Relaxed point defects in Cu2HgGeS4 (Pmn21)

Each is one defect in a periodic cell, named by the atoms that it adds and removes. Nearby atoms may have rearranged, and its site needn't be the most stable one. Unless it was free, the lattice is the bulk crystal's, which may come from another functional.

One S vacancy (Cu16Ge8Hg8S31, charge -2), relaxed in r2SCAN:
63
Lattice="7.7042 6.544 -6.3155 7.7042 -6.544 -6.3155 -7.7042 6.544 -6.3155" pbc="T T T"
Cu 5.801 5.518 -15.769
Ge 3.913 8.582 -15.733
S 3.933 4.227 -15.199
S 5.733 7.647 -14.946
S 7.705 4.623 -14.847
Cu 5.798 7.674 -12.673
Cu 5.792 1.025 -12.61
Cu 9.62 1.025 -12.611
Cu 1.909 1.135 -12.606
Cu 13.502 1.138 -12.605
Hg 3.893 4.215 -12.641
Ge 0 4.323 -12.629
Ge 7.705 4.416 -12.595
Cu 1.907 7.691 -12.649
Ge 0.001 10.988 -12.595
S 7.705 2.219 -12.075
S 0.002 2.213 -12.002
S 0.001 8.801 -12.029
S 1.786 5.523 -11.877
S 3.867 1.862 -11.678
S 11.543 1.863 -11.678
S 5.938 5.515 -11.746
S 3.85 8.4 -11.69
Cu -2.177 5.407 -9.67
Cu 2.178 5.405 -9.669
Cu 1.905 -1.028 -9.452
Hg 7.706 2.192 -9.505
Cu 5.775 5.407 -9.458
Hg 0.002 8.786 -9.456
Cu 5.705 -1.185 -9.405
Cu 9.709 -1.185 -9.402
Ge 3.794 2.039 -9.418
Ge -3.815 8.575 -9.444
Ge 3.817 8.575 -9.444
Hg -0.002 3.852 -9.335
S 3.776 -2.316 -8.886
S -3.89 4.233 -8.848
S 3.893 4.233 -8.845
S 5.614 0.994 -8.593
S 9.796 0.995 -8.593
S 1.975 1.102 -8.632
S -2.039 7.427 -8.597
S 2.042 7.427 -8.596
S 5.592 7.529 -8.567
S 7.706 -1.905 -8.537
S 7.704 4.604 -8.538
Ge 0.003 4.42 -6.49
Cu 1.908 1.129 -6.36
Hg 3.811 -2.328 -6.328
Cu 5.798 1.15 -6.334
Hg -3.769 4.31 -6.262
Hg 3.773 4.31 -6.26
S 0.002 2.2 -5.664
S 5.918 -1.02 -5.564
S 1.767 -1.029 -5.43
S 3.854 1.856 -5.375
S -5.932 5.52 -5.437
S 5.934 5.521 -5.438
S -1.773 5.498 -5.333
S 1.777 5.5 -5.33
Hg 0.002 2.273 -3.199
Cu 1.93 -1.137 -3.142
S 2.115 0.985 -2.252

One S vacancy (Cu16Ge8Hg8S31, charge -1, atomic moments summing to 0.8 μB), relaxed in r2SCAN:
63
Lattice="7.7042 6.544 -6.3155 7.7042 -6.544 -6.3155 -7.7042 6.544 -6.3155" pbc="T T T"
Cu 5.804 5.521 -15.775
Ge 3.906 8.576 -15.747
S 3.93 4.236 -15.213
S 5.736 7.655 -14.96
S 7.705 4.625 -14.851
Hg 3.893 4.218 -12.654
Cu 1.912 7.691 -12.655
Cu 5.79 7.654 -12.687
Cu 5.788 1.023 -12.615
Cu 9.622 1.021 -12.617
Cu 1.861 1.183 -12.588
Cu 13.552 1.186 -12.585
Ge 0.001 4.343 -12.616
Ge 7.705 4.414 -12.601
Ge 0 10.988 -12.6
S 7.705 2.217 -12.079
S 0.001 8.801 -12.038
S 0.003 2.272 -11.85
S 1.78 5.527 -11.855
S 3.864 1.859 -11.689
S 11.546 1.859 -11.691
S 5.939 5.515 -11.747
S 3.859 8.4 -11.696
Cu -2.188 5.408 -9.662
Cu 2.19 5.408 -9.661
Cu 1.903 -1.025 -9.459
Hg 7.706 2.206 -9.512
Cu 5.773 5.41 -9.457
Hg 0.002 8.798 -9.47
Cu 5.718 -1.187 -9.423
Cu 9.696 -1.187 -9.42
Ge 3.799 2.032 -9.43
Ge -3.827 8.583 -9.448
Ge 3.83 8.583 -9.448
Hg 0.001 3.785 -9.192
S 3.778 -2.307 -8.899
S -3.891 4.225 -8.846
S 3.893 4.224 -8.844
S 5.618 0.982 -8.606
S 9.793 0.982 -8.606
S 1.969 1.11 -8.646
S -2.05 7.439 -8.601
S 2.053 7.439 -8.601
S 5.608 7.537 -8.552
S 7.705 -1.937 -8.531
S 7.704 4.606 -8.541
Cu 1.915 1.111 -6.373
Ge 0.002 4.381 -6.434
Hg 3.813 -2.325 -6.34
Cu 5.793 1.148 -6.34
Hg -3.827 4.296 -6.268
Hg 3.829 4.296 -6.265
S 0.001 2.194 -5.699
S 5.925 -1.017 -5.541
S 1.767 -1.029 -5.432
S 3.846 1.856 -5.38
S -5.941 5.545 -5.443
S -1.756 5.471 -5.385
S 1.758 5.472 -5.382
S 5.943 5.546 -5.443
Hg 0.002 2.24 -3.202
Cu 1.932 -1.136 -3.142
S 2.1 0.993 -2.238

One Hg vacancy (Cu16Ge8Hg7S32, charge -2), relaxed in r2SCAN:
63
Lattice="7.7042 6.544 -6.3155 7.7042 -6.544 -6.3155 -7.7042 6.544 -6.3155" pbc="T T T"
Cu 5.777 5.515 -15.776
Ge 3.919 8.6 -15.734
S 3.88 4.282 -15.209
S 5.72 7.64 -14.968
S 7.704 4.645 -14.866
Cu 5.784 7.684 -12.708
Cu 5.793 1.128 -12.629
Cu 9.627 1.126 -12.63
Cu 1.855 1.189 -12.585
Cu 13.56 1.19 -12.584
Hg 3.819 4.273 -12.633
Ge 0.001 4.353 -12.563
Ge 7.706 4.463 -12.616
Cu 1.916 7.674 -12.633
Ge 0 11.006 -12.598
S 7.709 2.279 -12.055
S 0.003 8.82 -12.036
S 0.003 2.286 -11.854
S 5.934 5.545 -11.763
S 3.859 1.891 -11.688
S 11.556 1.891 -11.684
S 1.758 5.539 -11.742
S 3.862 8.44 -11.692
Cu 5.765 -1.134 -9.469
Cu 9.646 -1.134 -9.468
Cu 1.929 -1.03 -9.461
Hg 7.705 2.238 -9.484
Cu 5.77 5.419 -9.477
Hg 0.001 8.794 -9.465
Ge 3.79 2.056 -9.422
Cu -1.868 5.354 -9.444
Cu 1.869 5.355 -9.445
Ge -3.85 8.63 -9.439
Ge 3.853 8.633 -9.441
S 3.826 -2.26 -8.893
S -3.861 4.264 -8.903
S 3.865 4.264 -8.905
S 1.989 1.095 -8.653
S 5.627 1.013 -8.598
S 9.783 1.015 -8.6
S 0.001 4.431 -8.57
S -2.077 7.513 -8.598
S 2.082 7.513 -8.6
S 5.63 7.559 -8.568
S 7.705 -1.892 -8.508
S 7.705 4.64 -8.535
Cu 1.925 1.139 -6.393
Hg -3.843 4.292 -6.358
Hg 3.845 4.292 -6.358
Ge -0.001 4.436 -6.381
Hg 3.887 -2.271 -6.317
Cu 5.795 1.129 -6.314
S 0.002 2.254 -5.734
S 1.774 -0.998 -5.447
S 5.95 -1.007 -5.426
S 3.846 1.895 -5.377
S -5.927 5.547 -5.443
S -1.757 5.527 -5.44
S 1.758 5.527 -5.439
S 5.929 5.549 -5.442
Cu 1.936 -1.127 -3.161
Hg 0.003 2.306 -3.214
S 2.077 1.014 -2.252

One Ge vacancy (Cu16Ge7Hg8S32, charge -4), loosely relaxed in r2SCAN:
63
Lattice="7.7042 6.544 -6.3155 7.7042 -6.544 -6.3155 -7.7042 6.544 -6.3155" pbc="T T T"
Cu 5.761 5.425 -15.759
Ge 3.868 8.627 -15.768
S 3.838 4.269 -15.215
S 5.65 7.583 -14.909
S 7.706 4.628 -14.839
Hg 3.387 4.34 -12.654
Cu 1.873 1.11 -12.628
Cu 5.794 1.149 -12.594
Cu 9.622 1.144 -12.6
Cu 13.532 1.114 -12.626
Ge 7.706 4.463 -12.576
Cu 1.931 7.586 -12.585
Cu 5.808 7.622 -12.628
Ge 0.004 10.983 -12.588
S 0 2.244 -12.212
S 0.003 8.792 -12.082
S 7.708 2.267 -12.012
S 5.892 5.466 -11.791
S 3.847 1.886 -11.695
S 11.564 1.888 -11.695
S 1.613 5.573 -11.671
S 3.878 8.432 -11.685
Hg 0.001 2.414 -9.844
Cu 5.886 -1.144 -9.49
Cu 9.525 -1.15 -9.49
Ge 3.842 2.084 -9.453
Cu 5.787 5.431 -9.515
Cu -1.994 5.46 -9.497
Cu 2 5.456 -9.49
Hg 0.001 8.776 -9.532
Cu 1.947 -1.117 -9.442
Hg 7.706 2.19 -9.426
Ge -3.863 8.633 -9.437
Ge 3.869 8.635 -9.437
S 3.871 -2.274 -8.897
S -3.861 4.276 -8.876
S 3.868 4.277 -8.876
S 2.059 1.041 -8.595
S 5.601 0.989 -8.569
S 9.812 0.988 -8.574
S 5.626 7.544 -8.603
S -2.074 7.583 -8.553
S 2.079 7.585 -8.557
S 7.706 4.633 -8.531
S 0 4.658 -8.53
S 7.705 -1.824 -8.391
Hg 4.308 -2.195 -6.333
Cu 5.783 1.043 -6.262
Cu 1.9 1.081 -6.316
Hg -3.853 4.243 -6.332
Hg 3.862 4.239 -6.333
Ge 0.003 4.414 -6.312
S 0.002 2.237 -5.718
S 1.815 -1.073 -5.472
S -1.77 5.526 -5.457
S 1.778 5.525 -5.457
S 6.09 -0.98 -5.364
S 3.83 1.886 -5.369
S -5.916 5.501 -5.417
S 5.922 5.5 -5.419
Cu 1.924 -1.118 -3.196
Hg 0.003 2.582 -3.119
S 2.084 0.998 -2.288

One Ge vacancy (Cu16Ge7Hg8S32, charge -3, atomic moments summing to 0.8 μB), loosely relaxed in r2SCAN:
63
Lattice="7.7042 6.544 -6.3155 7.7042 -6.544 -6.3155 -7.7042 6.544 -6.3155" pbc="T T T"
Cu 5.758 5.427 -15.759
Ge 3.87 8.623 -15.769
S 3.839 4.266 -15.213
S 5.654 7.582 -14.911
S 7.706 4.632 -14.844
Hg 3.407 4.349 -12.651
Cu 1.875 1.109 -12.622
Cu 5.792 1.143 -12.6
Cu 9.621 1.14 -12.605
Cu 13.534 1.11 -12.62
Ge 7.706 4.459 -12.583
Cu 1.93 7.591 -12.577
Cu 5.806 7.622 -12.625
Ge 0.002 10.992 -12.601
S 0 2.245 -12.21
S 0.004 8.805 -12.074
S 7.707 2.265 -12.017
S 5.888 5.467 -11.794
S 3.85 1.899 -11.699
S 11.56 1.898 -11.7
S 1.613 5.582 -11.664
S 3.872 8.432 -11.69
Hg 0.003 2.395 -9.827
Cu 9.531 -1.156 -9.483
Cu 5.882 -1.148 -9.483
Ge 3.839 2.082 -9.453
Cu -1.972 5.447 -9.486
Cu 1.98 5.444 -9.483
Cu 5.784 5.428 -9.517
Hg 0.004 8.787 -9.519
Cu 1.951 -1.116 -9.442
Hg 7.708 2.199 -9.437
Ge -3.863 8.629 -9.436
Ge 3.867 8.634 -9.436
S 3.871 -2.274 -8.896
S -3.859 4.272 -8.883
S 3.865 4.275 -8.884
S 2.056 1.04 -8.597
S 5.603 0.991 -8.573
S 9.811 0.988 -8.575
S 5.627 7.545 -8.609
S -2.072 7.576 -8.562
S 2.078 7.578 -8.564
S 0.002 4.645 -8.515
S 7.705 4.635 -8.542
S 7.705 -1.83 -8.392
Hg 4.285 -2.19 -6.33
Cu 5.784 1.049 -6.257
Cu 1.902 1.081 -6.312
Hg 3.853 4.248 -6.337
Hg -3.845 4.252 -6.335
Ge 0.004 4.411 -6.296
S 0.002 2.232 -5.717
S 1.818 -1.073 -5.476
S -1.77 5.526 -5.454
S 1.778 5.525 -5.454
S 6.092 -0.966 -5.352
S 3.838 1.882 -5.375
S -5.92 5.507 -5.419
S 5.923 5.505 -5.42
Cu 1.927 -1.121 -3.197
Hg 0.001 2.576 -3.128
S 2.08 0.999 -2.293

One interstitial S atom (Cu16Ge8Hg8S33, charge -2), loosely relaxed in r2SCAN:
65
Lattice="7.7042 6.544 -6.3155 7.7042 -6.544 -6.3155 -7.7042 6.544 -6.3155" pbc="T T T"
Cu 5.743 5.353 -15.801
S 3.856 4.233 -15.19
S 7.701 4.663 -14.874
S 5.458 7.463 -14.806
Cu 1.969 7.943 -12.759
Cu 13.348 1.036 -12.695
Cu 1.946 1.121 -12.697
Cu 9.63 1.099 -12.682
Cu 5.826 1.156 -12.591
Hg 3.832 4.29 -12.61
Ge 7.755 4.453 -12.631
Ge -0.012 11.045 -12.607
Ge 0.205 4.31 -12.521
Cu 5.863 7.703 -12.529
S 7.751 2.283 -12.059
S 0.01 8.865 -12.081
S 1.937 5.841 -11.981
S 5.99 5.527 -11.774
S 9.492 -0.97 -11.665
S 3.883 1.881 -11.711
S 11.537 1.937 -11.722
S 3.894 8.572 -11.735
S 5.877 -0.927 -11.573
S 1.138 3.38 -10.629
Hg -0.425 1.986 -9.625
Cu 1.934 5.285 -9.626
Cu 1.946 -1.113 -9.457
Ge 11.503 2.143 -9.476
Hg 7.528 2.301 -9.503
Cu 5.811 5.347 -9.528
Ge -3.776 8.599 -9.453
Ge 3.729 8.579 -9.484
Hg -0.005 8.822 -9.527
Cu 9.697 -1.08 -9.418
Ge 3.749 2.091 -9.432
Cu -1.825 5.403 -9.395
Cu 5.694 -1.165 -9.329
S -3.786 4.302 -8.892
S 3.907 4.277 -8.869
S 3.791 -2.34 -8.846
S 9.72 1.129 -8.678
S 5.402 7.426 -8.687
S 1.963 7.474 -8.651
S 5.561 1.034 -8.569
S -2.001 7.564 -8.56
S 7.733 -1.585 -8.462
S 2.104 0.948 -8.474
S 7.751 4.692 -8.536
S -0.023 4.676 -8.24
S 7.597 -4.493 -6.728
Hg 4.046 -2.176 -6.315
Cu 5.854 1.053 -6.295
Hg 3.738 4.234 -6.342
Hg -3.831 4.427 -6.334
Cu 1.913 1.147 -6.217
Ge -0.064 4.505 -6.097
S 0.027 2.292 -5.512
S 6.101 -1.056 -5.355
S 1.828 -1.04 -5.45
S 3.93 1.865 -5.384
S 5.882 5.502 -5.433
S -5.952 5.577 -5.409
Cu 1.992 -1.165 -3.193
Hg -0.064 2.446 -2.99
S 2.228 0.936 -2.353

One interstitial S atom (Cu16Ge8Hg8S33, charge -1, atomic moments summing to 0.8 μB), loosely relaxed in r2SCAN:
65
Lattice="7.7042 6.544 -6.3155 7.7042 -6.544 -6.3155 -7.7042 6.544 -6.3155" pbc="T T T"
Cu 5.756 5.338 -15.78
S 3.849 4.253 -15.175
S 7.712 4.639 -14.867
S 5.469 7.465 -14.817
Cu 13.313 1.01 -12.72
Cu 9.618 1.097 -12.679
Cu 1.974 7.919 -12.739
Cu 5.836 1.132 -12.612
Cu 1.929 1.158 -12.612
Hg 3.834 4.302 -12.598
Ge 7.75 4.448 -12.622
Ge -0.01 11.041 -12.612
Ge 0.153 4.318 -12.527
Cu 5.874 7.703 -12.544
S 7.742 2.275 -12.058
S 0.016 8.865 -12.073
S 1.883 5.831 -11.939
S 5.985 5.533 -11.775
S 3.918 1.88 -11.706
S 11.528 1.94 -11.726
S 3.906 8.559 -11.745
S 5.922 -0.96 -11.625
S 1.182 3.33 -10.644
Cu 1.813 5.268 -9.603
Cu 1.945 -1.126 -9.459
Hg -0.402 2.05 -9.491
Ge 11.498 2.142 -9.482
Hg 7.562 2.303 -9.507
Cu 5.79 5.346 -9.524
Ge 3.777 8.597 -9.499
Hg -0.01 8.804 -9.523
Cu 5.727 -1.155 -9.369
Cu 9.693 -1.082 -9.438
Ge 3.781 2.068 -9.428
Cu -1.911 5.426 -9.444
Ge -3.803 8.623 -9.446
S 3.818 -2.326 -8.866
S -3.824 4.303 -8.891
S 3.893 4.263 -8.869
S 9.73 1.107 -8.662
S 5.475 7.453 -8.709
S 5.592 1.023 -8.573
S 2.007 7.485 -8.646
S -2.032 7.566 -8.575
S 7.746 -1.653 -8.485
S 2.124 0.932 -8.478
S 7.736 4.688 -8.541
S -0.069 4.761 -8.3
S 7.56 -4.491 -6.611
Hg 3.988 -2.182 -6.328
Cu 5.852 1.075 -6.299
Hg 3.808 4.226 -6.339
Hg -3.841 4.418 -6.334
Cu 1.93 1.139 -6.228
Ge -0.003 4.5 -6.136
S 0.045 2.3 -5.578
S 6.066 -1.051 -5.385
S 1.815 -1.03 -5.436
S 3.925 1.867 -5.372
S 5.899 5.506 -5.413
S -5.948 5.569 -5.407
S 1.824 5.563 -5.375
Cu 1.97 -1.117 -3.173
Hg -0.037 2.431 -3.001
S 2.179 0.983 -2.312

One interstitial Cu atom (Cu17Ge8Hg8S32, charge +1), loosely relaxed in r2SCAN:
65
Lattice="7.7042 6.544 -6.3155 7.7042 -6.544 -6.3155 -7.7042 6.544 -6.3155" pbc="T T T"
Cu 5.803 5.374 -15.815
S 3.868 4.278 -15.215
S 7.741 4.66 -14.872
S 5.475 7.464 -14.884
Cu 2.012 1.101 -12.726
Cu 5.806 1.121 -12.664
Hg 3.922 4.278 -12.667
Cu 9.631 1.134 -12.636
Cu 13.444 1.075 -12.636
Ge 0.054 4.442 -12.6
Ge 7.74 4.46 -12.626
Cu 1.908 7.669 -12.616
Cu 5.78 7.676 -12.62
Ge 0.025 10.976 -12.617
S -0.024 2.221 -12.101
S 7.715 2.275 -12.083
S 0.012 8.807 -12.033
S 1.825 5.521 -11.755
S 5.973 5.548 -11.756
S 3.895 1.895 -11.687
S 11.548 1.907 -11.689
S 3.845 8.435 -11.688
Cu 1.181 1.494 -10.438
Cu 1.957 -1.088 -9.51
Cu 5.796 -1.137 -9.455
Cu 9.648 -1.136 -9.455
Hg 7.691 2.312 -9.549
Cu -1.92 5.373 -9.489
Cu 2.071 5.415 -9.496
Cu 5.822 5.437 -9.483
Ge -3.833 8.648 -9.475
Hg 0.03 8.81 -9.48
Ge 3.968 2.095 -9.42
Ge 11.433 2.072 -9.448
Ge 3.872 8.654 -9.446
Hg -0.713 2.724 -9.225
S 3.874 -2.257 -8.897
S -3.852 4.264 -8.889
S 3.94 4.278 -8.883
S 2.185 1.022 -8.573
S 5.72 0.994 -8.581
S 9.699 0.999 -8.579
S -2.077 7.548 -8.617
S 2.117 7.556 -8.594
S 5.64 7.559 -8.596
S 7.726 -1.924 -8.527
S 7.74 4.659 -8.54
S 0.11 4.883 -8.468
Hg 3.871 -2.261 -6.355
Cu 5.814 1.12 -6.31
Cu 1.885 1.164 -6.279
Hg -3.759 4.244 -6.331
Hg 3.874 4.261 -6.339
Ge 0.043 4.496 -6.228
S -0.011 2.29 -5.762
S 1.801 -0.994 -5.45
S -5.884 5.51 -5.47
S 5.973 -1.026 -5.445
S 3.87 1.885 -5.399
S 5.959 5.517 -5.443
S -1.748 5.559 -5.41
S 1.827 5.554 -5.41
Cu 1.957 -1.13 -3.175
Hg -0.007 2.258 -3.191
S 2.093 1.016 -2.334

One interstitial Hg atom (Cu16Ge8Hg9S32, charge +2), loosely relaxed in r2SCAN:
65
Lattice="7.7042 6.544 -6.3155 7.7042 -6.544 -6.3155 -7.7042 6.544 -6.3155" pbc="T T T"
Cu 5.795 5.29 -15.833
S 3.855 4.263 -15.215
S 7.742 4.648 -14.876
S 5.39 7.386 -14.898
Cu 2.099 0.993 -12.743
Cu 13.376 1.029 -12.652
Cu 5.808 1.115 -12.672
Cu 9.615 1.12 -12.667
Hg 3.928 4.265 -12.674
Ge 7.733 4.443 -12.633
Cu 1.889 7.635 -12.611
Cu 5.801 7.669 -12.626
Ge 0.022 10.946 -12.631
S -0.078 2.209 -12.348
S 7.71 2.26 -12.098
S 0.006 8.786 -12.037
S 1.806 5.477 -11.775
S 5.97 5.535 -11.77
S 3.914 1.886 -11.681
S 11.516 1.896 -11.706
S 3.831 8.395 -11.708
Hg 0.975 1.614 -10.326
Hg 7.7 2.33 -9.579
Cu 1.98 -1.204 -9.508
Cu 5.787 -1.138 -9.47
Cu 9.644 -1.14 -9.452
Ge 11.352 2.036 -9.476
Cu -1.959 5.402 -9.477
Cu 2.054 5.383 -9.525
Cu 5.795 5.386 -9.507
Ge -3.83 8.634 -9.482
Ge 3.869 8.61 -9.466
Hg 0.032 8.799 -9.497
Ge 4.048 2.066 -9.417
S 3.902 -2.309 -8.899
S -3.888 4.233 -8.898
S 3.915 4.239 -8.89
Hg -1.047 2.846 -8.772
S 7.712 -1.931 -8.568
S 5.767 0.971 -8.568
S 9.643 0.976 -8.571
S -2.073 7.547 -8.62
S 2.103 7.525 -8.618
S 5.617 7.499 -8.615
S 2.303 0.909 -8.487
S 7.724 4.652 -8.549
S 0.123 4.884 -8.439
Hg 3.866 -2.271 -6.362
Ge 7.72 -2.076 -6.33
Cu 5.82 1.102 -6.301
Hg -3.738 4.204 -6.334
Hg 3.878 4.244 -6.346
Cu 1.89 1.151 -6.248
Ge 0.071 4.518 -6.168
S 0.002 2.294 -5.732
S 1.798 -1.016 -5.463
S -5.87 5.451 -5.475
S 5.953 -1.039 -5.435
S 3.882 1.88 -5.402
S 5.964 5.494 -5.448
S -1.756 5.558 -5.415
S 1.858 5.566 -5.396
Cu 1.939 -1.156 -3.201
Hg -0.015 2.209 -3.142
S 2.11 0.976 -2.359

One interstitial Hg atom (Cu16Ge8Hg9S32, charge +1, atomic moments summing to 0.7 μB), relaxed in r2SCAN:
65
Lattice="7.7042 6.544 -6.3155 7.7042 -6.544 -6.3155 -7.7042 6.544 -6.3155" pbc="T T T"
Cu 5.811 5.361 -15.833
S 3.875 4.258 -15.223
S 7.728 4.639 -14.875
S 5.309 7.345 -14.796
Cu 2.072 1.024 -12.712
Cu 5.809 1.11 -12.674
Cu 9.641 1.128 -12.655
Cu 13.395 1.055 -12.661
Hg 3.912 4.272 -12.679
S -0.03 2.196 -12.563
Ge 7.735 4.44 -12.632
Cu 1.884 7.619 -12.606
Cu 5.81 7.686 -12.576
Ge 0.024 10.95 -12.624
S 7.719 2.257 -12.103
S 0.009 8.786 -12.029
S 1.791 5.461 -11.767
S 5.971 5.525 -11.767
S 3.916 1.888 -11.679
S 11.542 1.892 -11.679
S 3.821 8.403 -11.699
Hg 0.903 1.642 -10.318
Hg 7.691 2.33 -9.581
Cu 1.967 -1.24 -9.507
Cu 5.769 -1.134 -9.464
Cu 9.676 -1.13 -9.455
Cu -1.981 5.351 -9.465
Cu 2.021 5.36 -9.51
Cu 5.784 5.368 -9.512
Ge -3.831 8.631 -9.483
Ge 3.873 8.609 -9.462
Hg 0.028 8.783 -9.48
Ge 4.026 2.041 -9.409
Ge 11.375 2.007 -9.438
S 3.897 -2.316 -8.887
Hg -0.994 2.84 -8.885
S -3.904 4.215 -8.889
S 3.897 4.229 -8.893
S 7.721 -1.875 -8.608
S 5.776 0.981 -8.565
S 9.62 0.987 -8.571
S -2.082 7.534 -8.627
S 2.114 7.529 -8.612
S 5.617 7.487 -8.64
S 2.384 0.822 -8.478
S 7.72 4.658 -8.543
S 0.082 5.045 -8.379
Ge 7.723 -2.105 -6.372
Hg 3.862 -2.278 -6.346
Cu 1.906 1.145 -6.283
Cu 5.83 1.084 -6.288
Hg -3.733 4.212 -6.334
Hg 3.881 4.253 -6.343
Ge 0.066 4.533 -6.186
S 0.019 2.3 -5.75
S 1.793 -1.015 -5.457
S -5.872 5.456 -5.468
S 5.97 5.512 -5.451
S 5.966 -1.066 -5.432
S 3.892 1.879 -5.401
S -1.762 5.56 -5.399
S 1.864 5.57 -5.391
Cu 1.939 -1.158 -3.196
Hg -0.008 2.246 -3.14
S 2.117 0.97 -2.358

One interstitial Ge atom (Cu16Ge9Hg8S32, charge +2), relaxed in r2SCAN:
65
Lattice="7.7042 6.544 -6.3155 7.7042 -6.544 -6.3155 -7.7042 6.544 -6.3155" pbc="T T T"
Cu 5.885 5.425 -15.817
S 3.929 4.316 -15.221
S 5.523 7.563 -14.884
S 7.777 4.542 -14.826
Cu 5.774 1.152 -12.66
Hg 3.893 4.273 -12.67
Cu 9.634 1.138 -12.632
Cu 13.525 1.112 -12.631
Ge 7.74 4.444 -12.556
Cu 1.907 7.678 -12.634
Cu 5.794 7.676 -12.615
Cu 1.833 1.109 -12.544
S 7.706 2.256 -12.07
S -0.012 8.767 -12.054
S -0.038 2.373 -12.028
S 5.958 5.537 -11.757
S 1.819 5.55 -11.773
S 3.835 1.888 -11.713
S 11.567 1.891 -11.703
S 3.836 8.411 -11.68
Ge 0.367 0.244 -10.32
Cu 5.841 -1.089 -9.478
Cu 9.715 -1.11 -9.457
Ge 3.878 2.079 -9.477
Ge 11.435 2.089 -9.469
Hg 7.647 2.258 -9.536
Hg -0.686 2.851 -9.49
Cu -1.929 5.403 -9.491
Cu 2.068 5.439 -9.516
Cu 5.807 5.411 -9.485
Hg 0.008 8.673 -9.51
Cu 2.105 -1.253 -9.387
Ge 3.898 8.628 -9.434
Ge -3.858 8.672 -9.445
S 3.996 -2.295 -8.852
S -3.855 4.284 -8.895
S 3.902 4.257 -8.911
S 7.767 -1.881 -8.587
S 2.114 0.995 -8.596
S 5.632 1.011 -8.586
S 9.713 1.018 -8.585
S 7.743 4.64 -8.564
S -2.106 7.549 -8.607
S 5.658 7.529 -8.594
S 2.126 7.564 -8.589
S 0.116 4.903 -8.464
Ge 7.742 -1.998 -6.357
Hg -3.477 4.111 -6.407
Hg 3.738 4.184 -6.396
Ge 7.692 4.365 -6.35
Hg 3.862 -2.259 -6.295
Cu 1.878 1.118 -6.31
Cu 5.769 1.136 -6.317
Ge 0.061 4.492 -6.233
S -0.005 2.291 -5.756
S 5.957 -0.986 -5.454
S -5.859 5.413 -5.471
S 5.927 5.483 -5.497
S 1.801 -1.001 -5.407
S 3.834 1.867 -5.37
S -1.718 5.597 -5.412
S 1.833 5.569 -5.407
Hg -0.009 2.261 -3.187
Cu 1.962 -1.065 -3.122
S 2.074 1.059 -2.233

S in place of one Cu atom (Cu15Ge8Hg8S33, charge +1), loosely relaxed in r2SCAN:
64
Lattice="7.7042 6.544 -6.3155 7.7042 -6.544 -6.3155 -7.7042 6.544 -6.3155" pbc="T T T"
Cu 5.774 5.411 -15.775
Ge 3.872 8.654 -15.747
S 3.864 4.294 -15.142
S 5.651 7.558 -14.924
S 7.704 4.639 -14.829
S 1.507 0.921 -13.446
Cu 5.798 7.665 -12.655
Cu 9.603 1.128 -12.614
Cu 5.762 1.166 -12.558
Cu 13.439 1.177 -12.58
Hg 3.895 4.13 -12.567
Ge 7.698 4.441 -12.589
Ge 0.009 4.533 -12.563
Cu 1.927 7.674 -12.611
Ge 0.024 10.95 -12.569
S 7.701 2.262 -12.033
S -0.141 2.367 -12.004
S 0.003 8.77 -12.009
S 11.512 1.925 -11.675
S 1.816 5.54 -11.742
S 5.94 5.541 -11.742
S 3.864 8.415 -11.677
S 3.844 1.836 -11.569
Cu 5.809 -1.149 -9.475
Cu 9.706 -1.098 -9.472
Hg 7.724 2.234 -9.485
Cu 1.942 5.407 -9.467
Cu 5.799 5.411 -9.465
Ge -3.765 8.706 -9.492
Hg -0.022 8.804 -9.465
Cu 1.958 -1.114 -9.396
Ge 3.931 2.115 -9.388
Hg 0.119 2.214 -9.443
Cu -1.918 5.467 -9.427
Ge 3.787 8.613 -9.435
S 3.884 -2.28 -8.891
S -3.824 4.298 -8.863
S 3.874 4.301 -8.861
S 9.818 1.019 -8.57
S 0.009 4.629 -8.555
S 2.037 7.534 -8.572
S 7.772 -1.824 -8.496
S 2.148 1.017 -8.505
S 5.67 0.983 -8.549
S 7.708 4.6 -8.508
S 5.558 7.524 -8.547
S -2.109 7.564 -8.521
Hg 3.916 -2.26 -6.35
Cu 5.797 1.142 -6.288
Hg -3.774 4.246 -6.314
Hg 3.895 4.357 -6.33
Ge 0.03 4.467 -6.31
Cu 1.922 1.139 -6.235
S 0.002 2.283 -5.737
S 1.802 -1.037 -5.463
S 5.934 -0.969 -5.384
S 3.886 1.951 -5.403
S -1.735 5.542 -5.435
S 1.791 5.542 -5.424
S 5.982 5.561 -5.415
S -5.884 5.386 -5.339
Hg -0.527 2.561 -3.298
Cu 1.927 -1.256 -3.204
S 1.93 1.038 -2.762
